Relaxed structures: Cmcm ZrGe2(010) on Fm-3m NaCl(100)

1 cell of ZrGe2(010) on 1 of NaCl(100), with [100] along [011]; the film is strained by +4.3% and +3.0% in the plane and −2.5% along its normal. The learned potential PET-MAD placed the film on the substrate, for up to three pairs of terminations. DFT then relaxed up to 6 Å on each side of the interface, with the rest of the substrate held and the rest of the film rigid, and the same atoms of each slab alone.

The interface (7 Cl, 8 Ge, 7 Na and 4 Zr atoms), relaxed in r2SCAN+rVV10:
26
Lattice="3.9255 0 0 0 3.9255 0 0 0 44.8" pbc="T T F"
Cl 1.966 1.96 6.516
Na 0.003 3.925 6.623
Na 1.974 1.968 9.33
Cl 0.003 3.925 9.361
Na 0 0 12.129
Cl 1.963 1.963 12.129
Cl 0 0 14.904
Na 1.963 1.963 14.904
Na 0 0 17.68
Cl 1.963 1.963 17.68
Na 1.965 1.971 20.448
Cl 0.002 0.008 20.464
Na 0.005 0.02 23.244
Cl 1.968 1.983 23.232
Zr 1.967 1.991 26.047
Ge 0.004 0.027 26.152
Ge 0.004 1.998 28.156
Zr 1.966 0.036 28.89
Ge 0.005 0.037 31.049
Ge 1.964 2 31.042
Zr 0.004 2 33.209
Ge 1.966 0.037 33.879
Ge 1.962 1.996 35.775
Zr 0 0.032 36.1
Ge 0.002 2.004 38.345
Ge 1.96 0.032 38.369

The strained slab of Cmcm ZrGe2(010) alone (8 Ge and 4 Zr atoms), relaxed in r2SCAN+rVV10:
12
Lattice="3.9255 0 0 0 3.9255 0 0 0 25.6" pbc="T T F"
Ge 0.003 0.042 6.572
Zr 1.965 2.005 6.673
Ge 0.002 2.002 8.715
Zr 1.965 0.039 9.466
Ge 0.003 0.039 11.615
Ge 1.962 2.002 11.608
Zr 0.002 2.002 13.775
Ge 1.964 0.04 14.444
Ge 1.96 1.998 16.34
Zr 3.923 0.035 16.665
Ge 1.958 0.034 18.935
Ge 0 2.006 18.91

The interface (7 Cl, 8 Ge, 7 Na and 4 Zr atoms), relaxed in r2SCAN+rVV10:
26
Lattice="3.9255 0 0 0 3.9255 0 0 0 46.08" pbc="T T F"
Cl 1.966 1.96 7.071
Na 0.003 3.925 7.178
Na 1.974 1.968 9.885
Cl 0.003 3.925 9.917
Na 0 0 12.684
Cl 1.963 1.963 12.684
Cl 0 0 15.459
Na 1.963 1.963 15.459
Na 0 0 18.235
Cl 1.963 1.963 18.235
Na 1.958 1.96 21.024
Cl 3.921 3.922 21.014
Na 3.919 3.92 23.746
Cl 1.957 1.958 23.849
Ge 3.925 3.919 26.637
Zr 1.963 1.956 26.858
Ge 0.008 1.953 29.03
Ge 1.974 3.917 29.039
Zr 0.012 3.915 31.208
Ge 1.974 1.952 31.878
Ge 1.976 3.916 33.587
Zr 0.013 1.954 34.262
Ge 1.977 1.954 36.471
Ge 0.015 3.917 36.466
Zr 1.971 3.917 38.597
Ge 0.012 1.957 39.031

The strained slab of Cmcm ZrGe2(010) alone (8 Ge and 4 Zr atoms), relaxed in r2SCAN+rVV10:
12
Lattice="3.9255 0 0 0 3.9255 0 0 0 25.6" pbc="T T F"
Ge 0.004 3.911 6.444
Zr 1.967 1.948 6.951
Ge 0.007 1.946 9.098
Ge 1.969 3.909 9.113
Zr 0.005 3.909 11.272
Ge 1.968 1.947 11.941
Ge 1.97 3.91 13.651
Zr 0.006 1.948 14.325
Ge 1.97 1.948 16.535
Ge 0.009 3.912 16.53
Zr 1.965 3.912 18.66
Ge 0.006 1.951 19.095

The interface (7 Cl, 8 Ge, 7 Na and 4 Zr atoms), relaxed in r2SCAN+rVV10:
26
Lattice="3.9255 0 0 0 3.9255 0 0 0 46.08" pbc="T T F"
Cl 1.966 1.96 6.934
Na 0.003 3.925 7.04
Na 1.974 1.968 9.748
Cl 0.003 3.925 9.779
Na 0 0 12.546
Cl 1.963 1.963 12.546
Cl 0 0 15.322
Na 1.963 1.963 15.322
Na 0 0 18.098
Cl 1.963 1.963 18.098
Cl 0.001 0.003 20.86
Na 1.964 1.966 20.867
Na 0.002 0.004 23.614
Cl 1.964 1.966 23.631
Ge 1.997 3.92 26.746
Ge 0.033 1.955 27.108
Zr 1.997 1.955 29.239
Ge 0.034 3.917 29.622
Ge 0.035 1.955 31.486
Zr 1.996 3.919 32.161
Ge 1.993 1.954 34.32
Ge 0.034 3.916 34.326
Zr 0.032 1.954 36.449
Ge 1.994 3.918 37.198
Zr 0.032 3.917 39.199
Ge 1.996 1.955 39.267

The strained slab of Cmcm ZrGe2(010) alone (8 Ge and 4 Zr atoms), relaxed in r2SCAN+rVV10:
12
Lattice="3.9255 0 0 0 3.9255 0 0 0 25.6" pbc="T T F"
Ge 1.999 3.917 6.353
Ge 0.036 1.955 6.732
Zr 1.999 1.953 8.894
Ge 0.036 3.916 9.302
Ge 0.037 1.954 11.157
Zr 1.999 3.918 11.831
Ge 1.995 1.952 13.99
Ge 0.036 3.915 13.997
Zr 0.034 1.953 16.119
Ge 1.996 3.916 16.868
Ge 1.998 1.954 18.937
Zr 0.034 3.916 18.869
